Relaxed structures from a DFT study of these cases:
- atomic O on the stepped Ru(10-15) surface; 1.0 O atoms/nm²
- subsurface interstitial O under the stepped Ru(10-15) surface; 1.0 O atoms/nm²

They can include metastable forms, forms that only their symmetry keeps from distorting, and reference structures, such as a clean host or a free molecule. Many lattices were held, and may come from another functional. Learned potentials proposed many of the starting structures, and made any amorphous part.

A slab (1 O and 78 Ru atoms), relaxed in rev-vdW-DF2 with the first 21 atoms held:
79
Lattice="12.5576 0 0 -0.8766 8.0795 0 0 0 23.3" pbc="T T F"
Ru 1.042 0.113 5.5
Ru 0.75 2.806 5.5
Ru 0.458 5.499 5.5
Ru 6.737 2.093 5.634
Ru 6.444 4.787 5.634
Ru 6.152 7.48 5.634
Ru 11.262 1.222 6.303
Ru 10.97 3.915 6.303
Ru 10.678 6.608 6.303
Ru 4.691 0.509 6.437
Ru 4.399 3.202 6.437
Ru 4.107 5.895 6.437
Ru 8.925 2.331 7.106
Ru 8.632 5.024 7.106
Ru 8.34 7.717 7.106
Ru 2.354 1.618 7.24
Ru 2.061 4.311 7.24
Ru 1.769 7.004 7.24
Ru 6.879 0.746 7.909
Ru 6.587 3.439 7.909
Ru 6.295 6.133 7.909
Ru 0.289 0.028 7.947
Ru -0.003 2.723 7.945
Ru -0.296 5.418 7.946
Ru 4.538 1.854 8.65
Ru 4.245 4.551 8.66
Ru 3.951 7.237 8.658
Ru 10.527 1.141 8.808
Ru 10.234 3.838 8.807
Ru 9.938 6.529 8.811
Ru 2.488 0.267 9.482
Ru 2.196 2.963 9.479
Ru 1.903 5.656 9.484
Ru 8.189 2.252 9.62
Ru 7.909 4.94 9.624
Ru 7.618 7.646 9.622
Ru 0.147 1.378 10.245
Ru -0.144 4.072 10.244
Ru -0.446 6.762 10.257
Ru 6.13 0.666 10.423
Ru 5.841 3.357 10.422
Ru 5.543 6.051 10.43
Ru 10.357 2.487 11.121
Ru 10.074 5.177 11.131
Ru 9.784 7.876 11.129
Ru 3.799 1.772 11.186
Ru 3.507 4.471 11.204
Ru 3.216 7.157 11.203
Ru 7.709 6.284 11.826
Ru 8.314 0.892 11.897
Ru 8.02 3.604 11.899
Ru 1.748 0.192 11.999
Ru 1.478 2.886 12
Ru 1.165 5.571 12.001
Ru 5.989 2.012 12.685
Ru 5.69 4.706 12.726
Ru 5.393 7.394 12.726
Ru 12.041 1.304 12.792
Ru 11.755 4.005 12.793
Ru 11.436 6.692 12.847
Ru 3.907 0.442 13.471
Ru 3.625 3.097 13.477
Ru 3.319 5.806 13.496
Ru 9.554 2.395 13.666
Ru 9.575 4.856 13.842
O 8.334 6.342 13.842
Ru 9.215 8.068 13.817
Ru 1.598 1.55 14.233
Ru 1.323 4.21 14.238
Ru 1.058 6.933 14.224
Ru 7.506 0.844 14.389
Ru 7.221 3.474 14.393
Ru 6.596 6.165 14.679
Ru 11.884 2.654 14.952
Ru 11.708 5.355 15
Ru 11.402 8.055 14.997
Ru 5.259 1.93 15.098
Ru 4.852 4.547 15.153
Ru 4.542 7.366 15.151

A slab (1 O and 78 Ru atoms), relaxed in rev-vdW-DF2 with the first 21 atoms held:
79
Lattice="12.5576 0 0 -0.8766 8.0795 0 0 0 23.3" pbc="T T F"
Ru 1.042 0.113 5.5
Ru 0.75 2.806 5.5
Ru 0.458 5.499 5.5
Ru 6.737 2.093 5.634
Ru 6.444 4.787 5.634
Ru 6.152 7.48 5.634
Ru 11.262 1.222 6.303
Ru 10.97 3.915 6.303
Ru 10.678 6.608 6.303
Ru 4.691 0.509 6.437
Ru 4.399 3.202 6.437
Ru 4.107 5.895 6.437
Ru 8.925 2.331 7.106
Ru 8.632 5.024 7.106
Ru 8.34 7.717 7.106
Ru 2.354 1.618 7.24
Ru 2.061 4.311 7.24
Ru 1.769 7.004 7.24
Ru 6.879 0.746 7.909
Ru 6.587 3.439 7.909
Ru 6.295 6.133 7.909
Ru 0.289 0.028 7.953
Ru -0.004 2.722 7.953
Ru -0.294 5.416 7.956
Ru 4.534 1.852 8.662
Ru 4.241 4.548 8.657
Ru 3.95 7.242 8.66
Ru 10.519 1.142 8.785
Ru 10.236 3.835 8.801
Ru 9.944 6.531 8.802
Ru 2.493 0.27 9.491
Ru 2.199 2.963 9.49
Ru 1.905 5.657 9.489
Ru 8.194 2.253 9.613
Ru 7.897 4.945 9.618
Ru 7.608 7.638 9.612
Ru 0.142 1.377 10.257
Ru -0.15 4.068 10.261
Ru -0.442 6.764 10.262
Ru 6.142 0.665 10.427
Ru 5.841 3.361 10.414
Ru 5.551 6.049 10.415
Ru 10.369 2.486 11.118
Ru 10.069 5.179 11.086
Ru 9.783 7.876 11.117
Ru 3.799 1.772 11.223
Ru 3.498 4.467 11.218
Ru 3.214 7.158 11.222
Ru 8.322 0.902 11.87
Ru 8.051 3.592 11.911
Ru 7.76 6.298 11.911
Ru 1.752 0.186 12.011
Ru 1.46 2.882 12.011
Ru 1.177 5.576 12.012
Ru 6.008 2.005 12.701
Ru 5.702 4.706 12.685
Ru 5.426 7.408 12.699
Ru 12.008 1.303 12.843
Ru 11.685 3.985 12.835
Ru 11.389 6.696 12.835
Ru 3.932 0.42 13.516
Ru 3.638 3.119 13.513
Ru 3.343 5.809 13.521
Ru 9.657 2.466 13.668
Ru 9.327 5.099 13.651
Ru 9.085 7.742 13.669
Ru 1.612 1.534 14.228
Ru 1.287 4.223 14.226
Ru 0.991 6.918 14.226
Ru 7.232 3.551 14.36
Ru 6.95 6.159 14.359
Ru 7.491 0.811 14.453
O 9.374 1.017 15.048
Ru 11.966 2.676 15
Ru 11.597 5.347 14.977
Ru 11.386 8.034 15
Ru 5.305 1.937 15.118
Ru 5.005 4.626 15.112
Ru 4.725 7.315 15.117
